Relaxed point defects in HfPd2 (I4/mmm)

Each is one defect in a periodic cell, named by the atoms that it adds and removes. Nearby atoms may have rearranged, and its site needn't be the most stable one. Unless it was free, the lattice is the bulk crystal's, which may come from another functional.

One Pd vacancy (Hf16Pd31), relaxed in r2SCAN:
47
Lattice="6.8092 6.8092 0 -6.8092 6.8092 0 0 -6.8092 8.713" pbc="T T T"
Hf -3.405 3.405 0.016
Hf 3.405 3.405 0.016
Pd -1.648 1.648 1.428
Pd 1.648 1.648 1.428
Pd -1.699 5.11 1.389
Pd 1.699 5.11 1.389
Pd -5.161 5.161 1.428
Pd 5.161 5.161 1.428
Pd -1.699 8.508 1.389
Pd 1.699 8.508 1.389
Pd -3.405 3.405 2.913
Pd 0 3.406 2.939
Pd 3.405 3.405 2.913
Pd -3.403 6.809 2.939
Pd 0 6.809 2.94
Pd 3.403 6.809 2.939
Pd 0 10.212 2.939
Hf -1.702 1.702 4.322
Hf 1.702 1.702 4.322
Hf -5.107 5.107 4.322
Hf -1.703 5.107 4.348
Hf 1.703 5.107 4.348
Hf 5.107 5.107 4.322
Hf -1.703 8.512 4.348
Hf 1.703 8.512 4.348
Pd 0 0 5.624
Pd 0 -3.414 5.748
Pd -3.414 0 5.748
Pd 3.414 0 5.748
Pd -3.405 3.405 5.725
Pd 0 3.414 5.748
Pd 3.405 3.405 5.725
Pd 0 6.809 5.775
Pd -1.698 -1.698 7.283
Pd 1.698 -1.698 7.283
Pd -5.091 1.719 7.306
Pd -1.698 1.698 7.283
Pd 1.698 1.698 7.283
Pd 5.091 1.719 7.306
Pd -1.719 5.091 7.306
Pd 1.719 5.091 7.306
Hf 0 -3.404 8.705
Hf -3.404 0 8.705
Hf 0 0 8.688
Hf 3.404 0 8.705
Hf 0 3.404 8.705
Hf 0 6.809 8.665
